Relaxed crystal structures

WTe2 (P63/mmc), relaxed in HSE06+D3:
{"group": "P6_3/mmc", "cell": {"a": 3.439, "c": 13.464}, "sites": [["W", "2c", "1/3", "2/3", 0.25], ["Te", "4f", "1/3", "2/3", 0.6153]]}

ZnAl2Te4 (I-4), relaxed in HSE06+D3:
{"group": "I-4", "cell": {"a": 5.906, "c": 11.639}, "sites": [["Zn", "2a", 0, 0, 0], ["Al", "2b", 0, 0, 0.5], ["Al", "2c", 0, 0.5, 0.25], ["Te", "8g", 0.2699, 0.2351, 0.1349]]}

Tl2ZnTe2 (P-4m2), relaxed in HSE06+D3:
{"group": "P-4m2", "cell": {"a": 4.224, "c": 8.417}, "sites": [["Zn", "1a", 0, 0, 0], ["Te", "2g", 0, 0.5, 0.1906], ["Tl", "2g", 0, 0.5, 0.6396]]}

CdAl2Te4 (P-42m), relaxed in HSE06+D3:
{"group": "P-42m", "cell": {"a": 5.884, "c": 6.206}, "sites": [["Cd", "1a", 0, 0, 0], ["Al", "2f", 0.5, 0, 0.5], ["Te", "4n", 0.2772, 0.2772, 0.2467]]}

CdAl2Te4 (I-42m), relaxed in HSE06+D3:
{"group": "I-42m", "cell": {"a": 5.884, "c": 12.298}, "sites": [["Cd", "2a", 0, 0, 0], ["Al", "4d", 0, 0.5, 0.25], ["Te", "8i", 0.2807, 0.2807, 0.1226]]}

ZnAl2Te4 (I-42m), relaxed in HSE06+D3:
{"group": "I-42m", "cell": {"a": 5.822, "c": 11.929}, "sites": [["Zn", "2a", 0, 0, 0], ["Al", "4d", 0, 0.5, 0.25], ["Te", "8i", 0.2708, 0.2708, 0.1166]]}

CdInAlTe4 (I-4), relaxed in HSE06+D3:
{"group": "I-4", "cell": {"a": 6.016, "c": 12.311}, "sites": [["Cd", "2a", 0, 0, 0], ["Al", "2c", 0, 0.5, 0.25], ["In", "2d", 0, 0.5, 0.75], ["Te", "8g", 0.268, 0.2943, 0.1171]]}

CdBeSiTe4 (I-4), relaxed in HSE06+D3:
{"group": "I-4", "cell": {"a": 5.677, "c": 12.131}, "sites": [["Cd", "2a", 0, 0, 0], ["Be", "2c", 0, 0.5, 0.25], ["Si", "2d", 0, 0.5, 0.75], ["Te", "8g", 0.277, 0.285, 0.1299]]}

CdAl2PoTe3 (Cm), relaxed in HSE06+D3:
{"group": "Cm", "cell": {"a": 8.379, "b": 8.407, "c": 7.439, "beta": 123.86}, "sites": [["Cd", "2a", 0, 0, 0], ["Al", "4b", 0.5031, 0.251, 0.5041], ["Po", "2a", 0.409, 0, 0.2356], ["Te", "2a", 0.8503, 0, 0.2528], ["Te", "4b", 0.8784, 0.2797, 0.7566]]}

CdGaAlTe4 (I-4), relaxed in HSE06+D3:
{"group": "I-4", "cell": {"a": 5.886, "c": 12.266}, "sites": [["Cd", "2a", 0, 0, 0], ["Al", "2c", 0, 0.5, 0.25], ["Ga", "2d", 0, 0.5, 0.75], ["Te", "8g", 0.2808, 0.282, 0.1219]]}

HgAl2Te4 (I-42m), relaxed in HSE06+D3:
{"group": "I-42m", "cell": {"a": 5.877, "c": 12.254}, "sites": [["Hg", "2a", 0, 0, 0], ["Al", "4d", 0, 0.5, 0.25], ["Te", "8i", 0.2826, 0.2826, 0.1221]]}

CdAl2PoTe3 (P1), relaxed in HSE06+D3:
{"group": "P1", "cell": {"a": 6.139, "b": 6.105, "c": 7.29, "alpha": 114.86, "beta": 115.25, "gamma": 89.65}, "sites": [["Cd", "1a", 0, 0, 0], ["Al", "1a", 0.5046, 0.5026, 0.0006], ["Al", "1a", 0.2514, 0.7535, 0.503], ["Po", "1a", 0.435, 0.3846, 0.2901], ["Te", "1a", 0.8645, 0.8893, 0.2778], ["Te", "1a", 0.117, 0.5872, 0.7243], ["Te", "1a", 0.6106, 0.1388, 0.7227]]}

CdAl2PoTe3 (P3m1), relaxed in HSE06+D3:
{"group": "P3m1", "cell": {"a": 4.228, "c": 13.888}, "sites": [["Cd", "1a", 0, 0, 0], ["Po", "1b", "1/3", "2/3", 0.1213], ["Al", "1b", "1/3", "2/3", 0.307], ["Te", "1c", "2/3", "1/3", 0.3896], ["Te", "1c", "2/3", "1/3", 0.888], ["Al", "1c", "2/3", "1/3", 0.7079], ["Te", "1b", "1/3", "2/3", 0.6263]]}
